Relaxed structures: Pbam Bi2Al4O9(100) on F-43m CdTe(110)

2 cells of Bi2Al4O9(100) on 3 of CdTe(110), with [010] along [1-1-2]; the film is strained by −0.4% and −1.3% in the plane and +0.9% along its normal. The learned potential PET-MAD placed the film on the substrate, for up to three pairs of terminations. DFT then relaxed up to 6 Å on each side of the interface, with the rest of the substrate held and the rest of the film rigid, and the same atoms of each slab alone.

The interface (40 Al, 20 Bi, 30 Cd, 90 O and 30 Te atoms), relaxed in r2SCAN+rVV10:
210
Lattice="4.6152 6.5269 0 -9.2304 6.5269 0 0 0 57.6" pbc="T T F"
Te -4.618 5.041 6.779
Te -0.002 5.041 6.779
Te -4.618 11.568 6.779
Cd -2.311 3.733 7.585
Cd 2.304 3.733 7.585
Cd -2.311 10.26 7.585
Cd -4.616 6.459 9.199
Cd -0.001 6.459 9.199
Cd -4.616 12.986 9.199
Te -6.926 8.105 9.327
Te -2.31 8.105 9.327
Te 2.305 8.106 9.327
Cd -2.308 3.264 11.59
Cd 2.308 3.264 11.59
Te -4.615 4.895 11.59
Te 0 4.895 11.59
Cd -2.308 9.79 11.59
Te -4.615 11.422 11.59
Cd 0 0 13.897
Te -2.308 1.632 13.897
Cd -4.615 6.527 13.897
Cd 0 6.527 13.897
Te -6.923 8.159 13.897
Te -2.308 8.159 13.897
Cd -2.308 3.264 16.205
Cd 2.308 3.264 16.205
Te -4.615 4.895 16.205
Te 0 4.895 16.205
Cd -2.308 9.79 16.205
Te -4.615 11.422 16.205
Cd 0 0 18.512
Te -2.308 1.632 18.512
Cd -4.615 6.527 18.512
Cd 0 6.527 18.512
Te -6.923 8.159 18.512
Te -2.308 8.159 18.512
Cd -2.308 3.264 20.82
Cd 2.308 3.263 20.82
Te -4.615 4.895 20.82
Te 0 4.895 20.82
Cd -2.308 9.79 20.82
Te -4.615 11.422 20.82
Cd 0 0 23.128
Te -2.308 1.632 23.128
Cd -4.615 6.527 23.128
Cd 0 6.527 23.128
Te -6.923 8.159 23.128
Te -2.308 8.159 23.128
Te -4.626 4.845 25.39
Te 0.048 4.815 25.363
Te -4.642 11.385 25.419
Cd -2.302 3.223 25.504
Cd -2.332 9.74 25.499
Cd -6.894 9.641 25.565
Cd 0.111 7.033 26.998
Cd -0.056 0.468 27.193
Cd -4.633 6.912 27.24
Te -2.26 8.23 27.85
Te -2.297 1.875 27.963
Te -6.947 8.248 27.992
Bi 0.062 6.19 30.32
Bi -4.538 9.627 30.299
O -5.513 8.209 31.445
O 1.696 6.265 31.502
O -0.895 4.878 31.572
O -0.714 7.556 31.639
O 1.365 3.312 31.713
O -3.264 6.475 31.72
O -3.054 9.302 31.667
O -5.314 10.865 31.733
Al 3.013 5.648 32.41
Al -1.555 8.862 32.399
Al -4.16 7.651 32.636
Al -6.467 9.327 32.63
Al -1.868 6.054 32.682
Al 0.425 4.328 32.765
O -0.616 10.112 33.048
O 4 6.842 33.091
O 2.221 4.613 33.733
O -2.311 7.811 33.73
O -4.894 9.082 33.738
O -0.261 5.821 33.773
O -4.984 6.491 33.811
O -7.305 8.186 33.818
O -0.381 3.199 33.894
O -2.688 4.912 33.869
Al 0.173 1.527 34.015
Al -4.449 4.809 33.982
Bi 0.99 7.63 34.1
Bi -3.628 10.894 34.088
Bi -5.916 7.637 35.338
Bi -1.328 4.38 35.404
Al 2.482 4.873 35.515
Al -2.121 8.124 35.509
O -2.559 2.623 35.581
O -7.175 5.884 35.567
O -0.147 1.116 35.679
O -4.771 4.382 35.656
O 1.916 6.537 35.709
O -0.36 8.131 35.698
O -2.701 9.785 35.693
O -4.985 11.392 35.682
Al -1.673 1.324 36.684
Al -4.071 3.014 36.68
O 1.743 3.801 36.681
Al -6.288 4.587 36.684
Al -8.686 6.277 36.68
O -2.872 7.065 36.681
O -0.774 2.714 37.666
O -3.069 4.329 37.67
O -5.39 5.978 37.666
O 3.646 6.487 37.744
O -7.684 7.592 37.67
O -0.969 9.75 37.744
Al 0.993 2.747 37.845
Al -3.622 6.011 37.845
O 1.424 8.238 37.78
O -3.191 11.502 37.78
Bi 0.174 6.492 37.982
Bi -4.441 9.755 37.982
Bi -2.132 3.228 39.262
Bi -6.747 6.491 39.262
Al 3.301 6.011 39.398
Al -1.315 9.274 39.398
O 1.337 3.222 39.501
O -0.883 4.974 39.463
O -3.278 6.486 39.501
O -5.498 8.238 39.463
O 1.533 5.976 39.576
O -0.762 7.592 39.576
O -3.082 9.239 39.576
O -5.377 10.856 39.576
O -0.567 0.539 40.563
O -5.182 3.803 40.563
Al 0.635 4.587 40.561
Al -1.764 6.277 40.564
Al -3.981 7.851 40.561
Al -6.379 9.54 40.564
O -0.368 3.274 41.551
O 2.149 4.379 41.623
O -2.661 4.891 41.551
O -4.983 6.538 41.551
O -2.466 7.643 41.623
O -7.277 8.154 41.551
Al 0.185 1.593 41.727
Al -4.43 4.856 41.727
O -0.244 5.892 41.662
O -4.859 9.155 41.662
Bi 1.002 7.638 41.862
Bi -3.613 10.901 41.862
Bi -1.304 4.373 43.146
Bi -5.919 7.637 43.146
O -2.552 2.628 43.345
Al 2.492 4.856 43.277
O -7.167 5.892 43.345
Al -2.123 8.119 43.277
O -0.159 1.116 43.382
O -4.774 4.379 43.382
O 1.939 6.537 43.457
O -0.355 8.155 43.455
O -2.676 9.8 43.457
O -4.97 11.418 43.455
Al -1.673 1.324 44.445
Al -4.071 3.014 44.441
O 1.743 3.801 44.442
Al -6.288 4.587 44.445
Al -8.686 6.277 44.441
O -2.872 7.065 44.442
O -0.766 2.73 45.43
O -3.046 4.341 45.431
O -5.381 5.994 45.43
O -7.661 7.604 45.431
O 3.64 6.481 45.457
O 1.426 8.246 45.539
O -0.976 9.745 45.457
O -3.189 11.509 45.539
Al 0.995 2.742 45.612
Al -3.62 6.006 45.612
Bi 0.184 6.49 45.741
Bi -4.431 9.754 45.741
Bi -2.119 3.235 47.03
Bi -6.734 6.499 47.03
Al 3.338 6.053 47.128
Al -1.278 9.317 47.128
O 1.575 5.972 47.264
O -0.768 7.628 47.265
O -3.04 9.235 47.264
O -5.383 10.892 47.265
O 1.204 3.04 47.388
O -0.845 5.034 47.369
O -3.411 6.303 47.388
O -5.46 8.297 47.369
O -0.446 0.705 48.064
O -5.061 3.969 48.064
Al 0.762 4.829 48.432
Al -1.571 6.479 48.435
Al -3.853 8.092 48.432
Al -6.187 9.742 48.435
Al 0.456 1.978 48.716
Al -4.159 5.242 48.716
O 2.129 4.346 49.394
O -2.486 7.609 49.394
O -0.47 3.202 49.498
O -2.694 4.787 49.497
O -5.085 6.465 49.498
O -7.309 8.05 49.497
O -0.202 5.938 49.595
O -4.817 9.201 49.595
Bi -1.157 4.589 50.821
Bi -5.773 7.852 50.821

The strained slab of Pbam Bi2Al4O9(100) alone (40 Al, 20 Bi and 90 O atoms), relaxed in r2SCAN+rVV10:
150
Lattice="4.6152 6.5269 0 -9.2304 6.5269 0 0 0 33.6" pbc="T T F"
Bi 0.011 6.374 6.543
Bi -4.604 9.638 6.544
O -0.963 5.015 7.75
O -0.513 7.944 7.696
O -5.578 8.279 7.749
O -5.128 11.208 7.695
O 1.472 6.014 7.948
O -3.142 9.278 7.948
O 1.373 3.3 7.954
O -3.242 6.564 7.953
Al 3.033 5.654 8.623
Al -1.582 8.917 8.624
Al 0.453 4.469 8.875
Al -4.162 7.732 8.875
Al -1.957 6.003 8.972
Al -6.573 9.267 8.972
O 3.738 7.026 9.335
O -0.876 10.289 9.335
O 2.354 4.545 9.956
O -0.315 5.862 9.993
O -2.261 7.808 9.956
O -4.93 9.125 9.994
O -0.319 3.294 10.087
O -2.747 4.841 10.088
O -4.934 6.558 10.087
O -7.362 8.104 10.088
Al 0.103 1.583 10.243
Al -4.512 4.847 10.244
Bi 1.012 7.635 10.328
Bi -3.603 10.898 10.327
Bi -1.311 4.384 11.615
Bi -5.927 7.647 11.615
Al 2.521 4.859 11.745
Al -2.095 8.123 11.746
O -2.532 2.616 11.811
O -7.148 5.879 11.811
O -0.142 1.127 11.912
O -4.757 4.391 11.912
O 1.924 6.519 11.92
O -0.339 8.141 11.948
O -2.691 9.783 11.92
O -4.953 11.405 11.948
Al -1.659 1.327 12.921
Al -4.058 3.017 12.918
O 1.756 3.804 12.918
Al -6.275 4.59 12.921
Al -8.673 6.28 12.918
O -2.859 7.067 12.918
O -0.761 2.717 13.904
O -3.056 4.331 13.908
O -5.376 5.98 13.904
O -7.671 7.595 13.908
O 3.659 6.49 13.982
O 1.438 8.241 14.018
O -0.956 9.753 13.982
O -3.177 11.504 14.018
Al 1.006 2.75 14.083
Al -3.609 6.013 14.083
Bi 0.187 6.494 14.22
Bi -4.428 9.758 14.22
Bi -2.119 3.23 15.5
Bi -6.734 6.494 15.5
Al 3.314 6.013 15.636
Al -1.301 9.277 15.636
O 1.351 3.225 15.738
O -0.869 4.977 15.701
O -3.265 6.489 15.738
O -5.485 8.241 15.701
O 1.547 5.979 15.813
O -0.748 7.595 15.813
O -3.069 9.242 15.813
O -5.363 10.858 15.813
O -0.553 0.542 16.8
O -5.168 3.806 16.8
Al 0.648 4.59 16.799
Al -1.75 6.279 16.801
Al -3.967 7.854 16.799
Al -6.365 9.543 16.801
O -0.354 3.277 17.788
O -2.648 4.893 17.789
O -4.969 6.54 17.788
O -7.263 8.157 17.789
O 2.163 4.382 17.86
O -0.231 5.894 17.899
O -2.453 7.646 17.86
O -4.846 9.158 17.899
Al 0.199 1.595 17.965
Al -4.416 4.859 17.965
Bi 1.016 7.64 18.099
Bi -3.599 10.904 18.099
Bi -1.291 4.376 19.383
Bi -5.906 7.64 19.383
Al 2.506 4.858 19.515
Al -2.11 8.122 19.515
O -0.145 1.119 19.619
O -2.539 2.631 19.582
O -4.761 4.382 19.619
O -7.154 5.894 19.582
O 1.953 6.539 19.694
O -0.342 8.157 19.693
O -2.663 9.803 19.694
O -4.957 11.421 19.693
Al -1.659 1.327 20.682
Al -4.058 3.017 20.679
O 1.756 3.804 20.68
Al -6.275 4.59 20.682
Al -8.673 6.28 20.679
O -2.859 7.067 20.68
O -0.753 2.733 21.668
O -3.032 4.343 21.668
O -5.368 5.996 21.668
O 3.653 6.484 21.694
O -7.647 7.607 21.668
O -0.962 9.747 21.694
Al 1.009 2.745 21.849
Al -3.606 6.008 21.849
O 1.44 8.248 21.777
O -3.176 11.512 21.777
Bi 0.197 6.493 21.978
Bi -4.418 9.756 21.978
Bi -2.106 3.238 23.268
Bi -6.721 6.501 23.268
Al 3.351 6.056 23.366
Al -1.264 9.32 23.366
O 1.589 5.974 23.501
O -0.755 7.631 23.503
O -3.027 9.238 23.501
O -5.37 10.894 23.503
O 1.217 3.042 23.626
O -0.832 5.037 23.606
O -3.398 6.306 23.626
O -5.447 8.3 23.606
O -0.432 0.708 24.302
O -5.047 3.971 24.302
Al 0.775 4.831 24.669
Al -1.558 6.482 24.673
Al -3.84 8.095 24.669
Al -6.173 9.745 24.673
Al 0.47 1.981 24.954
Al -4.145 5.244 24.954
O 2.143 4.348 25.631
O -2.472 7.612 25.631
O -0.456 3.204 25.736
O -2.681 4.79 25.735
O -5.071 6.468 25.736
O -7.296 8.053 25.735
O -0.189 5.94 25.833
O -4.804 9.204 25.833
Bi -1.144 4.591 27.058
Bi -5.759 7.855 27.058
